Relaxed structures from a DFT study of cyclo[C(CH2CH3)CH2CH2CH2CH2] adsorbed on Ru(10-11)

They can include metastable forms and reference structures, such as a clean host or a free molecule. Learned potentials proposed many of the starting structures, and made any amorphous part.

A slab (C7H13Ru56), relaxed in rev-vdW-DF2 with the first 28 atoms held:
76
Lattice="9.7555 0 0 -4.8777 9.4871 0 0 0 25" pbc="T T F"
Ru 3.493 0 6
Ru 8.371 1.355 6
Ru 3.493 2.711 6
Ru -1.385 4.066 6
Ru 3.493 5.421 6
Ru -1.385 6.777 6
Ru 3.493 8.132 6
Ru 0.866 0 6.343
Ru 5.743 1.355 6.343
Ru 0.866 2.711 6.343
Ru 5.744 4.066 6.343
Ru 0.866 5.421 6.343
Ru 5.744 6.777 6.343
Ru 0.866 8.132 6.343
Ru 7.241 0 8.058
Ru 2.363 1.355 8.058
Ru 7.241 2.711 8.058
Ru 2.363 4.066 8.058
Ru -2.515 5.421 8.058
Ru 2.363 6.777 8.058
Ru -2.515 8.132 8.058
Ru 4.614 0 8.401
Ru -0.264 1.355 8.401
Ru 4.614 2.711 8.401
Ru -0.264 4.066 8.401
Ru 4.614 5.421 8.401
Ru -0.264 6.777 8.401
Ru 4.614 8.132 8.401
Ru 1.225 0.002 10.149
Ru 1.22 2.721 10.148
Ru 1.23 8.139 10.147
Ru 6.095 1.359 10.15
Ru 6.102 4.084 10.151
Ru 1.234 5.431 10.151
Ru 6.124 6.784 10.169
Ru 8.352 0.013 10.475
Ru 3.467 1.356 10.495
Ru 8.345 2.717 10.489
Ru 3.48 4.068 10.48
Ru -1.4 5.42 10.475
Ru 3.501 6.783 10.488
Ru -1.405 8.137 10.49
Ru 0.121 1.372 12.136
Ru 5 2.712 12.141
Ru 0.136 4.079 12.139
Ru 0.165 6.774 12.122
Ru 4.994 8.148 12.141
Ru 0.137 9.483 12.144
Ru 5.008 5.421 12.153
Ru 2.346 0.052 12.434
Ru 7.215 1.356 12.422
Ru 2.337 2.726 12.422
Ru 7.22 4.039 12.432
Ru 2.359 5.418 12.43
Ru 2.353 8.144 12.423
Ru -2.533 6.801 12.649
H -1.113 6.516 13.792
H 6.97 4.093 14.525
H -3.051 9.184 14.595
H 4.988 5.494 14.686
C -3.154 7.022 14.709
H 5.059 8.544 14.761
C -1.7 6.762 14.872
C -3.657 8.396 15.115
H -1.092 7.621 15.187
C 5.855 5.817 15.299
H -0.637 4.889 15.393
C 6.912 4.719 15.458
C -1.528 5.47 15.675
H 6.68 3.992 16.25
H 5.443 6.083 16.292
C -3.576 8.696 16.619
H -1.428 5.755 16.738
H 0.994 0.246 16.813
H -2.549 8.571 16.994
H 5.519 8.036 17.201

A slab (C7H13Ru56), relaxed in rev-vdW-DF2 with the first 28 atoms held:
76
Lattice="9.7555 0 0 -4.8777 9.4871 0 0 0 25" pbc="T T F"
Ru 3.493 0 6
Ru 8.371 1.355 6
Ru 3.493 2.711 6
Ru -1.385 4.066 6
Ru 3.493 5.421 6
Ru -1.385 6.777 6
Ru 3.493 8.132 6
Ru 0.866 0 6.343
Ru 5.743 1.355 6.343
Ru 0.866 2.711 6.343
Ru 5.744 4.066 6.343
Ru 0.866 5.421 6.343
Ru 5.744 6.777 6.343
Ru 0.866 8.132 6.343
Ru 7.241 0 8.058
Ru 2.363 1.355 8.058
Ru 7.241 2.711 8.058
Ru 2.363 4.066 8.058
Ru -2.515 5.421 8.058
Ru 2.363 6.777 8.058
Ru -2.515 8.132 8.058
Ru 4.614 0 8.401
Ru -0.264 1.355 8.401
Ru 4.614 2.711 8.401
Ru -0.264 4.066 8.401
Ru 4.614 5.421 8.401
Ru -0.264 6.777 8.401
Ru 4.614 8.132 8.401
Ru 1.22 2.724 10.146
Ru 1.233 5.424 10.144
Ru 6.097 6.771 10.147
Ru 1.218 0.011 10.151
Ru 6.098 1.364 10.162
Ru 6.125 4.069 10.184
Ru 1.219 8.137 10.152
Ru 8.344 0.008 10.49
Ru 3.486 1.361 10.485
Ru 8.341 2.717 10.499
Ru 3.505 4.065 10.491
Ru -1.401 5.443 10.459
Ru 3.473 6.787 10.479
Ru -1.413 8.133 10.486
Ru 0.143 1.363 12.134
Ru 0.145 4.081 12.129
Ru 5.014 5.444 12.14
Ru 0.135 6.774 12.14
Ru 5.013 8.141 12.146
Ru 0.118 9.468 12.14
Ru 4.998 2.703 12.167
Ru 2.343 0.006 12.422
Ru 7.252 1.295 12.442
Ru 2.331 2.717 12.408
Ru 2.349 5.43 12.422
Ru -2.538 6.808 12.422
Ru 2.343 8.114 12.424
Ru 7.278 4.029 12.645
H -1.689 5.025 13.975
H 4.672 2.629 14.154
H 7.52 1.14 14.454
H -0.195 2.466 14.553
C 6.735 3.284 14.6
H 4.87 4.351 14.632
C 5.24 3.335 14.852
C -2.21 4.488 14.955
C 7.499 2.061 15.118
H 6.968 5.336 15.349
C -0.841 2.548 15.449
H -0.113 4.625 15.651
C -1.023 4.027 15.812
H 6.996 1.668 16.02
H -0.364 1.961 16.247
C 4.76 2.914 16.248
H 3.683 3.117 16.345
H 4.915 1.842 16.435
H -1.318 4.133 16.87
H 5.289 3.486 17.028

A slab (C7H13Ru56), relaxed in rev-vdW-DF2 with the first 28 atoms held:
76
Lattice="9.7555 0 0 -4.8777 9.4871 0 0 0 25" pbc="T T F"
Ru 3.493 0 6
Ru 8.371 1.355 6
Ru 3.493 2.711 6
Ru -1.385 4.066 6
Ru 3.493 5.421 6
Ru -1.385 6.777 6
Ru 3.493 8.132 6
Ru 0.866 0 6.343
Ru 5.743 1.355 6.343
Ru 0.866 2.711 6.343
Ru 5.744 4.066 6.343
Ru 0.866 5.421 6.343
Ru 5.744 6.777 6.343
Ru 0.866 8.132 6.343
Ru 7.241 0 8.058
Ru 2.363 1.355 8.058
Ru 7.241 2.711 8.058
Ru 2.363 4.066 8.058
Ru -2.515 5.421 8.058
Ru 2.363 6.777 8.058
Ru -2.515 8.132 8.058
Ru 4.614 0 8.401
Ru -0.264 1.355 8.401
Ru 4.614 2.711 8.401
Ru -0.264 4.066 8.401
Ru 4.614 5.421 8.401
Ru -0.264 6.777 8.401
Ru 4.614 8.132 8.401
Ru 6.087 1.362 10.133
Ru 1.228 0.017 10.162
Ru 1.225 2.714 10.157
Ru 6.105 4.071 10.158
Ru 1.221 5.431 10.152
Ru 6.102 6.783 10.154
Ru 1.227 8.145 10.157
Ru 8.348 0.02 10.496
Ru 3.494 1.363 10.488
Ru 8.345 2.7 10.504
Ru 3.477 4.076 10.483
Ru -1.406 5.42 10.492
Ru 3.475 6.784 10.484
Ru -1.403 8.135 10.482
Ru 5.029 0.003 12.144
Ru 5.016 2.713 12.148
Ru 0.152 4.073 12.138
Ru 5.006 5.437 12.141
Ru 0.123 6.78 12.145
Ru 5.027 8.138 12.132
Ru 0.143 1.36 12.17
Ru 2.376 0 12.433
Ru 2.364 2.724 12.422
Ru 7.252 4.089 12.442
Ru 2.345 5.434 12.424
Ru -2.532 6.787 12.429
Ru 2.361 8.124 12.436
Ru 7.245 1.359 12.534
H -0.141 1.407 14.143
H 4.886 2.806 14.406
H 7.385 3.796 14.474
H 2.676 8.202 14.477
C 7.408 1.586 14.693
H 5.662 0.242 15.044
C 8.89 1.313 15.02
C 6.951 2.978 15.136
H 4.914 8.783 15.153
C 5.451 3.168 15.299
H 5.186 4.225 15.436
C 6.659 0.469 15.453
C 2.728 8.764 15.454
C 4.118 9.384 15.623
H -0.459 2.091 15.694
H 7.442 3.224 16.103
H 5.065 2.591 16.153
H 2.483 8.003 16.21
H 6.514 0.792 16.507
H 4.359 9.459 16.696

A slab (C7H13Ru56), relaxed in rev-vdW-DF2 with the first 28 atoms held:
76
Lattice="9.7555 0 0 -4.8777 9.4871 0 0 0 25" pbc="T T F"
Ru 3.493 0 6
Ru 8.371 1.355 6
Ru 3.493 2.711 6
Ru -1.385 4.066 6
Ru 3.493 5.421 6
Ru -1.385 6.777 6
Ru 3.493 8.132 6
Ru 0.866 0 6.343
Ru 5.743 1.355 6.343
Ru 0.866 2.711 6.343
Ru 5.744 4.066 6.343
Ru 0.866 5.421 6.343
Ru 5.744 6.777 6.343
Ru 0.866 8.132 6.343
Ru 7.241 0 8.058
Ru 2.363 1.355 8.058
Ru 7.241 2.711 8.058
Ru 2.363 4.066 8.058
Ru -2.515 5.421 8.058
Ru 2.363 6.777 8.058
Ru -2.515 8.132 8.058
Ru 4.614 0 8.401
Ru -0.264 1.355 8.401
Ru 4.614 2.711 8.401
Ru -0.264 4.066 8.401
Ru 4.614 5.421 8.401
Ru -0.264 6.777 8.401
Ru 4.614 8.132 8.401
Ru 1.225 2.721 10.15
Ru 1.227 5.433 10.146
Ru 1.226 8.137 10.146
Ru 1.225 0.012 10.155
Ru 6.093 1.364 10.156
Ru 6.104 4.076 10.159
Ru 6.099 6.784 10.155
Ru 8.355 0.016 10.477
Ru 3.464 1.356 10.501
Ru 8.35 2.718 10.487
Ru 3.489 4.079 10.496
Ru -1.411 5.433 10.487
Ru 3.492 6.776 10.488
Ru -1.412 8.135 10.491
Ru 0.122 1.377 12.148
Ru 5.003 2.7 12.15
Ru 0.136 4.08 12.136
Ru 0.143 6.787 12.144
Ru 4.981 8.154 12.121
Ru 0.144 9.482 12.141
Ru 5.014 5.426 12.184
Ru 7.222 1.355 12.428
Ru 2.336 2.731 12.429
Ru 7.245 4.037 12.436
Ru 2.336 5.429 12.422
Ru 2.344 8.14 12.424
Ru 2.351 0.024 12.456
Ru -2.48 6.801 12.5
H 5.085 5.845 14.117
H -3.197 9.084 14.325
H 7.398 4.109 14.589
C -2.76 6.937 14.639
H -0.735 6.001 14.761
H -1.526 8.675 14.917
C 5.655 6.279 15.014
C -2.592 8.41 15.022
C -1.679 6.059 15.325
H 4.912 6.979 15.426
C -2.348 4.708 15.544
H 5.255 4.261 15.827
C 5.977 5.085 15.929
H -1.836 4.063 16.274
H -1.432 6.497 16.314
C -3.078 8.827 16.419
H -4.168 8.725 16.521
H 2.058 0.391 16.611
H 5.963 5.419 16.982
H -2.6 8.212 17.198

A slab (C7H13Ru56), relaxed in rev-vdW-DF2 with the first 28 atoms held:
76
Lattice="9.7555 0 0 -4.8777 9.4871 0 0 0 25" pbc="T T F"
Ru 3.493 0 6
Ru 8.371 1.355 6
Ru 3.493 2.711 6
Ru -1.385 4.066 6
Ru 3.493 5.421 6
Ru -1.385 6.777 6
Ru 3.493 8.132 6
Ru 0.866 0 6.343
Ru 5.743 1.355 6.343
Ru 0.866 2.711 6.343
Ru 5.744 4.066 6.343
Ru 0.866 5.421 6.343
Ru 5.744 6.777 6.343
Ru 0.866 8.132 6.343
Ru 7.241 0 8.058
Ru 2.363 1.355 8.058
Ru 7.241 2.711 8.058
Ru 2.363 4.066 8.058
Ru -2.515 5.421 8.058
Ru 2.363 6.777 8.058
Ru -2.515 8.132 8.058
Ru 4.614 0 8.401
Ru -0.264 1.355 8.401
Ru 4.614 2.711 8.401
Ru -0.264 4.066 8.401
Ru 4.614 5.421 8.401
Ru -0.264 6.777 8.401
Ru 4.614 8.132 8.401
Ru 1.234 0 10.149
Ru 6.108 4.076 10.146
Ru 6.089 6.785 10.129
Ru 6.098 1.36 10.154
Ru 1.221 2.721 10.152
Ru 1.228 5.435 10.157
Ru 1.228 8.132 10.156
Ru 8.356 0.01 10.482
Ru 3.474 1.36 10.487
Ru 8.353 2.715 10.486
Ru 3.48 4.064 10.484
Ru -1.417 5.444 10.502
Ru 3.495 6.782 10.477
Ru -1.413 8.121 10.503
Ru 5.038 0.005 12.135
Ru 0.137 1.367 12.144
Ru 5.01 2.711 12.144
Ru 0.141 4.071 12.133
Ru 5.011 5.419 12.124
Ru 0.147 6.783 12.149
Ru 5.015 8.142 12.126
Ru 2.346 0.039 12.431
Ru 7.233 1.363 12.425
Ru 2.347 2.725 12.428
Ru 7.233 4.035 12.429
Ru 2.358 5.427 12.428
Ru 2.364 8.132 12.428
Ru -2.467 6.799 12.69
H 5.962 6.486 13.887
H -1.887 4.225 14.519
H -1.955 9.271 14.506
H 0.017 5.738 14.732
C -1.721 7.117 14.701
H -0.267 8.72 14.666
C -3.15 6.771 14.93
C -1.292 8.536 15.041
C -0.884 5.987 15.321
H -3.792 7.594 15.274
C -1.851 4.812 15.475
H 5.689 4.835 15.499
C 6.551 5.474 15.746
H -1.552 4.084 16.243
H -0.532 6.304 16.321
C -1.372 8.901 16.53
H 3.763 0.473 16.671
H 6.477 5.755 16.811
H -2.386 8.743 16.927
H -0.67 8.304 17.129
